Relaxed crystal structures

Y2Te5O13 (P-1), relaxed in r2SCAN:
{"group": "P-1", "cell": {"a": 6.983, "b": 8.688, "c": 10.654, "alpha": 88.93, "beta": 86.94, "gamma": 75.02}, "sites": [["Y", "2i", 0.0019, 0.2633, 0.2625], ["Y", "2i", 0.4469, 0.4734, 0.3213], ["Te", "2i", 0.1213, 0.349, 0.6097], ["Te", "2i", 0.1552, 0.8059, 0.1411], ["Te", "2i", 0.2744, 0.394, 0.9875], ["Te", "2i", 0.2918, 0.8771, 0.4756], ["Te", "2i", 0.4375, 0.8998, 0.801], ["O", "2i", 0.0478, 0.3501, 0.0661], ["O", "2i", 0.064, 0.0161, 0.1937], ["O", "2i", 0.063, 0.2661, 0.7777], ["O", "2i", 0.0622, 0.8187, 0.5361], ["O", "2i", 0.1221, 0.4923, 0.3929], ["O", "2i", 0.235, 0.4939, 0.6859], ["O", "2i", 0.3133, 0.7344, 0.7874], ["O", "2i", 0.3285, 0.7412, 0.2714], ["O", "2i", 0.3307, 0.226, 0.2781], ["O", "2i", 0.3358, 0.5135, 0.1174], ["O", "2i", 0.3457, 0.9791, 0.6251], ["O", "2i", 0.4598, 0.1956, 0.0227], ["O", "2i", 0.4639, 0.6715, 0.4983]]}
